Relaxed crystal structures

NaPd (P-6m2), relaxed in r2SCAN:
{"group": "P-6m2", "cell": {"a": 2.891, "c": 4.736}, "sites": [["Pd", "1a", 0, 0, 0], ["Na", "1d", "1/3", "2/3", 0.5]]}

MgRh (P-6m2), relaxed in r2SCAN:
{"group": "P-6m2", "cell": {"a": 2.906, "c": 4.135}, "sites": [["Rh", "1a", 0, 0, 0], ["Mg", "1d", "1/3", "2/3", 0.5]]}

LiRh (P-6m2), relaxed in r2SCAN:
{"group": "P-6m2", "cell": {"a": 2.646, "c": 4.328}, "sites": [["Rh", "1a", 0, 0, 0], ["Li", "1d", "1/3", "2/3", 0.5]]}
